Relaxed structures from a DFT study of these cases:
- an O vacancy with added 2 F near the interface of monoclinic HfO2(001) on amorphous SiO2
- an O vacancy near the interface of monoclinic HfO2(001) on amorphous SiO2

They can include metastable forms and reference structures, such as a clean host or a free molecule. Learned potentials proposed many of the starting structures, and made any amorphous part.

A periodic cell (FHf50O178Si39, charge +1), relaxed in r2SCAN:
268
Lattice="11.4649 0 0 0.1224 11.5557 0 0 0 26.6217" pbc="T T T"
O 0.545 4.085 0.047
O 10.511 1.835 0.105
O 2.885 8.646 0.085
O 7.943 8.847 0.113
O 3.457 11.321 0.083
O 1.172 6.731 0.179
O 6.154 4.165 0.297
O 2.775 2.3 0.493
O 9.648 5.299 0.523
O 0.589 9.315 0.509
O 7.458 0.251 0.622
O 5.469 7.016 0.739
Hf 5.681 11.408 0.711
Hf 3.563 6.781 0.939
Hf 9.995 9.017 0.98
Hf 0.789 2.234 1.231
Hf 7.763 4.49 1.24
Hf 9.125 0.791 1.411
Hf 4.734 3.198 1.393
Hf 0.136 5.583 1.583
Hf 2.415 10.101 1.555
O 3.615 4.902 1.742
Hf 6.829 7.984 1.684
O 1.201 0.316 1.774
O 8.314 2.686 1.807
O 5.864 9.725 1.893
O 10.629 7.352 1.99
O 5.478 1.443 2.362
O 10.134 10.686 2.393
O 0.914 3.771 2.543
O 7.751 6.16 2.461
O 3.296 8.348 2.56
O 10.818 1.74 2.743
O 8.618 8.665 2.724
O 6.296 4.014 2.819
O 1.678 6.271 2.812
O 3.87 10.964 2.773
O 3.541 2.847 3.225
O 10.332 5.112 3.229
O 8.144 0.552 3.288
O 1.254 9.733 3.27
O 5.887 7.57 3.493
Hf 7.141 2.288 3.693
Hf 2.617 4.616 3.699
Hf 9.495 6.963 3.713
Hf 0.335 11.551 3.659
Hf 4.838 9.341 3.754
Hf 3.973 1.05 4.035
Hf 1.775 7.927 4.129
Hf 8.667 10.294 4.104
Hf 10.858 3.346 4.158
Hf 6.319 5.679 4.177
O 1.939 0.772 4.412
O 8.855 3.029 4.503
O 4.322 5.378 4.475
O 6.656 10.017 4.462
O 11.228 7.558 4.553
O 5.866 1.303 5.037
O 10.55 10.541 5.048
O 1.311 3.625 5.099
O 8.223 5.917 5.115
O 3.65 8.236 5.16
O 11.15 1.455 5.344
O 6.599 3.766 5.386
O 2.062 6.067 5.408
O 8.948 8.375 5.376
O 4.373 10.713 5.355
O 3.594 2.034 5.907
O 1.363 8.959 5.923
O 8.28 11.279 5.939
O 10.495 4.361 5.963
O 5.955 6.576 6.057
Hf 1.592 1.716 6.292
Hf 8.478 4.035 6.35
Hf 10.85 8.606 6.345
Hf 6.279 10.94 6.308
Hf 3.925 6.339 6.38
Hf 9.905 0.4 6.72
Hf 5.319 2.729 6.722
Hf 0.775 5.045 6.783
Hf 7.7 7.331 6.791
Hf 3.107 9.636 6.752
O 8.963 2.214 7.133
O 4.365 4.512 7.143
O 6.71 9.103 7.111
O 2.142 11.431 7.057
O 11.295 6.828 7.213
O 6.208 1.025 7.665
O 1.65 3.329 7.711
O 10.88 10.255 7.656
O 8.57 5.632 7.768
O 4.002 7.933 7.775
O 4.778 10.495 7.95
O 0.097 1.264 7.96
O 7.011 3.605 7.995
O 2.438 5.898 8.031
O 9.344 8.177 8.04
O 8.828 0.062 8.541
O 4.273 2.4 8.549
O 2.004 9.275 8.512
O 11.155 4.684 8.623
O 6.665 7.013 8.694
Hf 7.898 1.849 8.91
Hf 1.082 11.083 8.892
Hf 3.308 4.177 8.969
Hf 5.664 8.783 8.96
Hf 10.222 6.487 9.056
Hf 4.697 0.57 9.3
Hf 0.147 2.864 9.372
Hf 7.094 5.179 9.433
Hf 9.366 9.809 9.369
Hf 2.494 7.53 9.453
O 2.703 0.207 9.697
O 7.382 9.528 9.739
O 9.623 2.422 9.865
O 5.093 4.847 9.867
O 0.515 7.107 9.877
O 11.251 10.082 10.229
O 6.585 0.811 10.268
O 2.012 3.128 10.305
O 8.955 5.357 10.4
O 4.428 7.697 10.406
O 7.316 3.264 10.539
O 5.13 10.206 10.544
O 0.448 0.949 10.562
O 2.828 5.55 10.609
O 9.668 7.893 10.736
O 4.308 1.579 11.097
O 2.109 8.826 11.112
O 8.972 10.896 11.189
O 11.235 3.837 11.255
O 6.707 6.077 11.529
Hf 2.306 1.17 11.55
Hf 9.2 3.603 11.586
Hf 4.703 5.877 11.618
Hf 7.045 10.438 11.632
Hf 0.097 8.228 11.679
Hf 6.116 2.175 11.809
Hf 3.843 9.444 11.922
Hf 10.765 11.482 11.864
Hf 1.537 4.543 12.009
O 1.441 6.79 12.437
Hf 8.407 7.001 12.363
O 7.482 8.717 12.37
O 2.995 11.104 12.412
O 4.996 3.815 12.533
O 9.633 1.62 12.796
O 11.101 9.801 12.774
O 7.188 0.653 12.902
O 2.516 2.858 12.861
O 7.607 3.059 13.044
O 3.945 7.692 13.024
O 9.343 4.929 13.084
O 0.687 0.673 13.161
O 10.494 7.059 13.167
O 5.438 10.482 13.154
O 3.262 5.349 13.25
Si 2.646 6.828 13.514
Si 8.247 1.692 13.643
Si 3.961 3.075 13.579
O 4.709 1.556 13.654
O 0.473 4.755 13.654
Si 10.589 5.568 13.922
Si 4.996 0.023 14.303
O 8.1 6.947 14.358
O 1.635 9.954 14.524
Si 0.855 11.417 14.546
O 2.062 7.311 14.937
O 3.834 3.501 15.102
O 10.815 11.155 15.15
O 3.935 10.966 15.219
O 8.204 1.702 15.269
O 6.103 0.321 15.438
O 10.395 5.385 15.53
Si 1.463 8.691 15.518
O 8.874 9.251 15.451
O 1.597 0.717 15.65
Si 8.254 7.747 15.723
O 11.368 8.658 15.877
Si 10.271 9.854 15.962
Si 6.874 1.492 16.22
O 6.032 2.888 16.391
Si 4.662 3.776 16.449
O 6.819 7.876 16.436
Si 2.928 11.455 16.36
O 4.81 5.385 16.591
O 2.45 8.908 16.826
O 9.15 7.066 16.935
Si 10.307 5.947 17.032
O 2.219 10.267 17.307
O 3.605 0.803 17.427
O 0.272 6.597 17.467
O 10.12 10.277 17.51
O 7.2 0.932 17.708
O 3.691 3.374 17.684
O 4.69 7.845 17.758
Si 6.225 8.385 17.828
Si 4.319 6.269 17.871
O 6.528 9.962 17.886
O 10.04 4.845 18.242
O 2.746 6.126 18.165
Si 3.216 2.03 18.403
O 1.628 1.956 18.688
Si 1.283 6.448 18.701
Si 7.086 11.225 18.71
Si 10.078 10.759 19.021
O 5.161 5.657 19.111
O 10.888 0.505 19.21
O 6.798 7.739 19.221
O 8.528 10.965 19.443
O 1.305 7.847 19.552
Si 0.449 1.622 19.735
Si 10.754 4.516 19.688
O 0.711 5.308 19.699
O 4.024 1.907 19.783
O 5.916 11.461 19.806
O 11.058 2.95 19.961
Si 6.239 6.441 20.018
O 10.783 9.627 19.99
O 7.464 5.46 20.342
Si 0.636 8.907 20.491
F 1.879 10.156 20.482
Si 4.89 0.897 20.68
O 9.878 4.954 20.978
O 1.185 1.019 21.103
O 5.464 6.8 21.411
O 3.71 0.061 21.527
O 5.952 1.715 21.55
Si 8.396 5.062 21.597
Si 2.255 11.42 21.675
O 5.271 4.181 21.96
O 0.621 8.539 22.037
O 7.822 3.639 22.198
Si 6.322 3.031 22.41
Si 5.054 5.692 22.523
O 8.336 6.253 22.714
O 1.722 10.662 22.983
O 3.561 5.816 23.067
Si 0.75 9.375 23.434
O 6.022 5.834 23.811
O 6.095 2.501 23.928
O 10.771 9.85 23.904
Si 7.397 6.627 24.006
O 10.126 0.714 24.324
O 1.708 4.709 24.342
O 7.089 8.182 24.267
O 11.268 2.98 24.408
Si 3.227 5.187 24.54
O 8.275 10.411 24.489
O 3.549 1.428 24.573
O 1.359 8.454 24.589
O 10.701 5.492 24.748
Si 9.794 10.783 24.802
Si 4.823 2.441 24.909
O 4.14 3.893 24.907
Si 0.342 4.364 25.062
Si 11.105 1.611 25.208
O 8.137 6.035 25.322
Si 7.265 9.427 25.31
O 1.139 1.033 25.629
O 3.465 6.242 25.681
O 5.936 10.216 25.723
Si 9.688 6.218 25.777
Si 2.768 1.089 25.969
O 10.146 7.732 25.982
Si 1.385 8.221 26.201
O 5.214 1.835 26.376
O 9.986 10.762 26.408

A periodic cell (FHf50O178Si39, charge +3), relaxed in r2SCAN:
268
Lattice="11.4649 0 0 0.1224 11.5557 0 0 0 26.6217" pbc="T T T"
O 10.501 1.825 0.105
O 0.536 4.079 0.055
O 2.877 8.638 0.115
O 7.935 8.819 0.116
O 3.461 11.316 0.092
O 1.163 6.739 0.19
O 6.146 4.14 0.278
O 2.785 2.281 0.519
O 9.651 5.283 0.544
O 0.576 9.314 0.501
O 7.442 0.256 0.631
Hf 5.648 11.387 0.715
O 5.417 6.962 0.801
Hf 3.494 6.773 1.028
Hf 9.987 9 0.988
Hf 0.783 2.226 1.222
Hf 7.759 4.482 1.231
Hf 9.145 0.773 1.405
Hf 4.711 3.177 1.4
Hf 0.126 5.568 1.59
Hf 2.403 10.098 1.563
Hf 6.815 7.962 1.675
O 1.188 0.305 1.78
O 8.291 2.667 1.781
O 3.597 4.869 1.756
O 5.851 9.702 1.887
O 10.64 7.348 2.009
O 5.473 1.427 2.366
O 10.133 10.672 2.407
O 0.912 3.764 2.55
O 7.749 6.146 2.459
O 3.29 8.349 2.585
O 10.804 1.737 2.734
O 8.604 8.653 2.721
O 6.291 4.008 2.807
O 1.707 6.276 2.796
O 3.872 10.958 2.77
O 3.553 2.84 3.248
O 10.337 5.111 3.238
O 8.147 0.55 3.286
O 1.252 9.728 3.29
O 5.899 7.571 3.505
Hf 7.135 2.277 3.685
Hf 2.616 4.602 3.705
Hf 9.492 6.961 3.715
Hf 0.329 11.549 3.662
Hf 4.84 9.335 3.756
Hf 3.969 1.036 4.041
Hf 1.769 7.921 4.147
Hf 8.664 10.289 4.099
Hf 10.856 3.339 4.156
Hf 6.317 5.67 4.171
O 1.935 0.775 4.412
O 8.848 3.038 4.489
O 4.317 5.391 4.467
O 6.651 10.029 4.456
O 11.227 7.552 4.571
O 5.864 1.302 5.04
O 1.308 3.618 5.107
O 8.219 5.917 5.117
O 10.548 10.535 5.057
O 3.648 8.238 5.172
O 11.143 1.456 5.334
O 6.592 3.769 5.377
O 2.054 6.062 5.411
O 8.941 8.376 5.372
O 4.365 10.71 5.357
O 3.592 2.018 5.924
O 8.277 11.282 5.934
O 10.493 4.366 5.967
O 1.367 8.943 5.966
O 5.954 6.569 6.06
Hf 1.587 1.725 6.285
Hf 8.473 4.049 6.339
Hf 10.84 8.612 6.348
Hf 6.28 10.951 6.299
Hf 3.927 6.348 6.37
Hf 9.899 0.409 6.707
Hf 5.321 2.735 6.711
Hf 0.764 5.051 6.784
Hf 7.695 7.336 6.785
Hf 3.116 9.647 6.756
O 2.117 11.421 7.045
O 8.958 2.226 7.123
O 4.348 4.513 7.128
O 6.697 9.107 7.1
O 11.306 6.842 7.238
O 6.209 1.035 7.664
O 1.648 3.342 7.718
O 10.881 10.268 7.663
O 8.567 5.642 7.775
O 3.992 7.939 7.781
O 0.09 1.29 7.948
O 4.773 10.51 7.944
O 7.005 3.62 7.988
O 2.435 5.908 8.043
O 9.344 8.19 8.029
O 8.829 0.083 8.527
O 4.291 2.425 8.557
O 11.153 4.702 8.641
O 2.026 9.301 8.586
O 6.66 7.029 8.696
Hf 7.904 1.868 8.896
Hf 5.662 8.795 8.942
Hf 1.071 11.117 8.876
Hf 3.32 4.185 8.954
Hf 10.223 6.508 9.063
Hf 4.7 0.586 9.286
Hf 9.373 9.828 9.349
Hf 0.151 2.881 9.365
Hf 7.092 5.193 9.422
Hf 2.476 7.508 9.44
O 2.695 0.27 9.651
O 7.386 9.546 9.717
O 9.631 2.447 9.87
O 5.073 4.9 9.856
O 0.504 7.113 9.934
O 11.267 10.098 10.233
O 6.585 0.835 10.261
O 2.03 3.143 10.306
O 8.95 5.392 10.418
O 4.397 7.729 10.423
O 0.449 0.981 10.539
O 7.321 3.292 10.53
O 5.14 10.218 10.523
O 2.793 5.586 10.64
O 9.641 7.935 10.725
O 4.308 1.58 11.102
O 8.963 10.957 11.134
O 2.093 8.766 11.19
O 11.267 3.835 11.295
Hf 2.304 1.184 11.519
O 6.694 6.099 11.524
Hf 9.209 3.631 11.588
Hf 4.703 5.907 11.63
Hf 7.061 10.475 11.591
Hf 11.493 8.319 11.704
Hf 10.61 0.013 11.837
Hf 6.127 2.199 11.79
Hf 3.923 9.432 11.934
Hf 1.592 4.532 11.978
Hf 8.374 7.029 12.339
O 2.972 11.06 12.287
O 7.472 8.748 12.362
O 4.975 3.846 12.486
O 1.477 7.057 12.598
O 10.954 9.878 12.745
O 9.634 1.669 12.791
O 7.199 0.676 12.887
O 2.518 2.864 12.864
O 7.605 3.087 13.043
O 9.403 4.936 13.088
O 4.054 7.702 13.067
O 5.441 10.513 13.103
O 0.689 0.657 13.154
O 3.238 5.413 13.25
O 10.436 7.141 13.176
Si 3.984 3.076 13.547
O 4.769 1.59 13.636
Si 8.246 1.718 13.643
O 0.57 5.034 13.61
Si 2.737 6.91 13.638
Si 10.585 5.662 13.928
Si 5.038 0.05 14.274
O 8.016 6.871 14.337
O 1.572 9.834 14.285
Si 0.797 11.296 14.481
O 3.873 3.555 15.047
O 2.311 7.42 15.118
O 3.913 11.041 15.091
O 10.758 11.03 15.09
O 8.223 1.681 15.263
O 6.143 0.251 15.426
O 10.435 5.39 15.519
O 8.924 9.067 15.505
Si 1.584 8.817 15.557
O 1.497 0.436 15.719
Si 8.22 7.611 15.727
O 11.499 8.642 15.963
Si 10.301 9.757 15.998
Si 6.92 1.412 16.229
Si 2.88 11.16 16.316
O 6.035 2.783 16.373
Si 4.642 3.599 16.446
O 6.743 7.781 16.444
O 4.816 5.209 16.735
O 2.427 9.627 16.703
O 9.013 6.865 16.957
Si 10.259 5.835 17.067
O 3.611 3.052 17.545
O 10.09 10.254 17.503
O 3.421 0.387 17.554
O 0.152 6.57 17.56
O 4.613 7.805 17.636
O 7.237 0.874 17.719
Si 6.326 8.398 17.837
O 6.534 9.955 17.855
Si 4.187 6.022 17.951
O 2.628 6.06 18.106
O 10.019 4.681 18.215
Si 3.118 1.757 18.382
O 1.548 1.838 18.69
F 3.929 8.433 18.745
Si 1.175 6.379 18.782
Si 7.114 11.198 18.761
Si 10.094 10.62 19.064
O 10.859 0.378 19.303
O 5.01 5.716 19.263
O 6.66 7.737 19.251
O 8.525 10.835 19.465
O 1.319 7.718 19.639
O 4.014 1.774 19.705
Si 10.716 4.371 19.686
O 0.681 5.151 19.695
Si 0.426 1.5 19.815
O 5.937 11.398 19.837
O 10.766 9.419 19.921
O 10.996 2.823 19.996
Si 6.172 6.45 20.124
O 7.412 5.478 20.339
Si 0.736 8.937 20.506
O 1.859 10.116 20.452
Si 4.837 0.806 20.696
O 9.821 4.89 20.933
O 1.206 1.006 21.166
O 5.877 1.711 21.522
O 5.462 6.831 21.522
O 3.697 0.005 21.553
Si 8.361 5.019 21.581
Si 2.214 11.248 21.579
O 5.238 4.202 21.975
O 7.77 3.6 22.149
O 0.552 8.492 22.054
Si 6.269 3.007 22.379
Si 5.036 5.687 22.6
O 8.303 6.188 22.725
O 1.714 10.631 23.016
O 3.546 5.832 23.137
Si 0.76 9.345 23.411
O 6.07 2.506 23.914
O 6.006 5.798 23.886
Si 7.391 6.586 24.024
O 10.791 9.798 23.985
O 10.122 0.687 24.334
O 7.09 8.147 24.275
O 11.238 2.97 24.413
O 1.692 4.684 24.359
O 8.279 10.386 24.495
O 3.554 1.43 24.6
Si 3.198 5.168 24.581
O 1.369 8.413 24.585
O 10.69 5.484 24.759
Si 9.802 10.754 24.802
Si 4.822 2.441 24.913
O 4.128 3.893 24.964
Si 0.318 4.346 25.065
Si 11.095 1.597 25.201
Si 7.272 9.398 25.301
O 8.128 6.011 25.356
O 1.132 1.053 25.665
O 5.953 10.204 25.737
O 3.399 6.211 25.756
Si 9.681 6.197 25.791
Si 2.761 1.083 25.975
O 10.135 7.71 26.011
Si 1.387 8.227 26.181
O 5.236 1.836 26.385
O 9.939 10.762 26.435

A periodic cell (FHf50O178Si39, net moment 1 μB), relaxed in r2SCAN:
268
Lattice="11.4649 0 0 0.1224 11.5557 0 0 0 26.6217" pbc="T T T"
O 10.489 1.841 0.103
O 0.535 4.083 0.05
O 2.878 8.645 0.092
O 7.936 8.843 0.117
O 3.446 11.321 0.089
O 1.17 6.734 0.204
O 6.144 4.165 0.301
O 2.775 2.296 0.512
O 9.647 5.295 0.538
O 0.584 9.313 0.512
O 7.446 0.256 0.624
Hf 5.673 11.406 0.691
O 5.457 7.014 0.757
Hf 3.546 6.783 0.952
Hf 9.993 9.019 0.98
Hf 0.777 2.235 1.222
Hf 7.753 4.495 1.239
Hf 9.119 0.789 1.402
Hf 4.721 3.194 1.386
Hf 0.133 5.585 1.585
Hf 2.404 10.1 1.551
Hf 6.822 7.99 1.682
O 1.187 0.315 1.775
O 8.304 2.691 1.806
O 3.606 4.901 1.751
O 5.854 9.73 1.892
O 10.631 7.357 2.005
O 5.47 1.449 2.364
O 10.128 10.692 2.402
O 0.912 3.774 2.544
O 7.748 6.166 2.464
O 3.289 8.357 2.568
O 10.811 1.749 2.741
O 8.614 8.671 2.727
O 6.293 4.024 2.822
O 1.677 6.276 2.823
O 3.858 10.97 2.776
O 3.543 2.856 3.233
O 10.331 5.12 3.238
O 8.14 0.561 3.286
O 1.247 9.739 3.275
O 5.888 7.582 3.5
Hf 0.211 0.005 3.656
Hf 7.142 2.297 3.688
Hf 2.618 4.621 3.7
Hf 9.495 6.972 3.714
Hf 4.835 9.352 3.75
Hf 3.973 1.056 4.03
Hf 1.773 7.935 4.131
Hf 8.667 10.304 4.099
Hf 10.859 3.355 4.157
Hf 6.318 5.689 4.176
O 1.936 0.789 4.408
O 8.854 3.042 4.505
O 4.321 5.393 4.476
O 6.654 10.033 4.458
O 11.228 7.559 4.566
O 5.866 1.316 5.036
O 10.549 10.552 5.048
O 1.31 3.637 5.102
O 8.222 5.929 5.119
O 3.649 8.248 5.161
O 11.149 1.469 5.34
O 4.372 10.726 5.35
O 6.599 3.782 5.388
O 2.063 6.079 5.419
O 8.949 8.387 5.378
O 3.595 2.044 5.908
O 1.363 8.972 5.924
O 8.28 11.298 5.931
O 10.498 4.38 5.966
O 5.957 6.588 6.059
Hf 1.592 1.735 6.288
Hf 10.851 8.618 6.346
Hf 6.279 10.959 6.299
Hf 8.479 4.054 6.351
Hf 3.927 6.355 6.382
Hf 9.906 0.415 6.713
Hf 5.318 2.747 6.718
Hf 3.108 9.651 6.747
Hf 0.775 5.061 6.79
Hf 7.702 7.344 6.792
O 2.138 11.444 7.043
O 8.968 2.233 7.131
O 4.364 4.529 7.141
O 6.714 9.12 7.102
O 11.317 6.854 7.238
O 10.882 10.274 7.648
O 6.212 1.045 7.66
O 1.654 3.349 7.714
O 8.577 5.649 7.774
O 4.005 7.953 7.771
O 4.781 10.517 7.936
O 0.1 1.288 7.953
O 7.016 3.624 7.998
O 2.446 5.915 8.047
O 9.352 8.191 8.038
O 8.828 0.079 8.525
O 4.28 2.427 8.546
O 2.007 9.296 8.512
O 11.157 4.705 8.629
O 6.668 7.031 8.69
Hf 7.911 1.87 8.906
Hf 5.667 8.804 8.947
Hf 1.088 11.11 8.881
Hf 3.322 4.205 8.98
Hf 10.232 6.512 9.074
Hf 4.705 0.593 9.289
Hf 0.163 2.89 9.375
Hf 7.101 5.202 9.439
Hf 9.382 9.829 9.36
Hf 2.495 7.552 9.459
O 2.708 0.245 9.673
O 7.394 9.532 9.728
O 9.638 2.436 9.868
O 5.094 4.887 9.864
O 0.53 7.099 9.926
O 11.263 10.12 10.21
O 6.593 0.832 10.255
O 2.026 3.168 10.307
O 8.964 5.378 10.408
O 4.431 7.727 10.398
O 7.332 3.287 10.538
O 5.137 10.225 10.518
O 0.46 0.986 10.55
O 2.828 5.596 10.644
O 9.69 7.914 10.734
O 4.319 1.609 11.079
O 2.112 8.838 11.115
O 8.97 10.949 11.142
O 11.255 3.862 11.265
Hf 2.314 1.2 11.534
O 6.714 6.106 11.524
Hf 9.216 3.618 11.593
Hf 4.708 5.913 11.636
Hf 7.062 10.451 11.608
Hf 0.116 8.247 11.718
Hf 6.133 2.187 11.799
Hf 10.754 11.528 11.838
Hf 3.856 9.461 11.908
Hf 1.556 4.583 12.039
Hf 8.415 7.017 12.373
O 7.527 8.747 12.372
O 3.03 11.139 12.365
O 5.007 3.843 12.495
O 1.464 6.876 12.58
O 11.003 9.829 12.721
O 9.643 1.651 12.798
O 7.213 0.66 12.884
O 2.537 2.879 12.851
O 4.01 7.71 13.014
O 7.609 3.066 13.052
O 9.356 4.927 13.092
O 5.465 10.495 13.094
O 0.699 0.653 13.152
O 10.484 7.064 13.18
O 3.288 5.388 13.281
Si 3.995 3.085 13.547
O 4.776 1.581 13.619
Si 8.253 1.7 13.649
Si 2.716 6.881 13.6
O 0.482 4.776 13.667
Si 10.588 5.574 13.943
Si 5.037 0.032 14.252
O 1.601 9.818 14.272
O 8.066 6.912 14.354
Si 0.841 11.289 14.473
O 3.871 3.508 15.059
O 2.298 7.398 15.081
O 3.941 11.004 15.1
O 10.798 11.037 15.07
O 8.211 1.674 15.274
O 6.147 0.239 15.397
O 10.39 5.368 15.541
Si 1.601 8.792 15.544
O 8.956 9.123 15.503
O 1.542 0.413 15.716
Si 8.231 7.673 15.746
O 11.513 8.639 15.947
Si 10.339 9.776 15.995
Si 6.897 1.388 16.234
Si 2.91 11.112 16.323
O 6.001 2.743 16.413
O 6.773 7.877 16.401
Si 4.603 3.575 16.481
O 2.431 9.592 16.699
O 4.775 5.156 16.771
O 9.045 6.928 16.968
Si 10.251 5.859 17.072
O 3.54 2.976 17.526
O 0.169 6.553 17.549
O 4.61 7.692 17.55
O 10.186 10.299 17.5
O 3.427 0.324 17.58
O 7.21 0.809 17.709
Si 6.128 8.346 17.79
Si 4.204 6.124 17.936
O 6.359 9.926 17.855
O 2.629 6.016 18.128
O 9.995 4.708 18.229
Si 3.081 1.695 18.382
O 1.503 1.721 18.69
Si 7.035 11.112 18.725
Si 1.198 6.372 18.773
O 6.71 7.675 19.149
Si 10.053 10.589 19.07
O 4.996 5.679 19.257
F 4.111 8.559 19.323
O 10.753 0.373 19.414
O 8.464 10.723 19.398
O 1.288 7.716 19.633
O 3.968 1.748 19.713
Si 10.706 4.386 19.687
O 0.662 5.166 19.707
Si 0.382 1.474 19.839
O 10.727 9.391 19.929
O 5.934 11.399 19.865
O 11 2.833 19.976
Si 6.161 6.456 20.061
O 7.393 5.464 20.333
Si 0.712 8.926 20.5
O 1.794 10.142 20.456
Si 4.81 0.791 20.697
O 9.806 4.871 20.946
O 1.175 1.017 21.2
O 5.834 1.713 21.529
O 5.493 6.838 21.495
Si 8.335 5.017 21.568
Si 2.183 11.248 21.588
O 3.79 11.553 21.564
O 5.228 4.203 21.978
O 0.542 8.483 22.055
O 7.754 3.594 22.152
Si 6.248 3.007 22.378
Si 5.041 5.708 22.565
O 8.3 6.186 22.717
O 1.7 10.621 23.028
O 3.546 5.836 23.101
Si 0.739 9.336 23.413
O 6.061 2.493 23.912
O 5.998 5.821 23.867
Si 7.388 6.597 24.011
O 10.766 9.806 23.962
O 10.12 0.699 24.331
O 7.108 8.161 24.269
O 11.242 2.981 24.412
O 1.699 4.697 24.354
O 8.269 10.412 24.504
O 3.529 1.431 24.586
Si 3.213 5.184 24.556
O 1.335 8.406 24.594
O 10.695 5.493 24.76
Si 9.798 10.764 24.808
Si 4.804 2.436 24.904
O 4.125 3.891 24.936
Si 0.329 4.359 25.063
Si 11.089 1.608 25.204
O 8.131 6.018 25.338
Si 7.265 9.412 25.304
O 1.122 1.06 25.667
O 3.448 6.23 25.707
O 5.932 10.196 25.725
Si 9.681 6.21 25.788
Si 2.756 1.09 25.975
O 10.133 7.722 26.008
Si 1.378 8.218 26.193
O 5.212 1.831 26.374
O 9.967 10.768 26.426
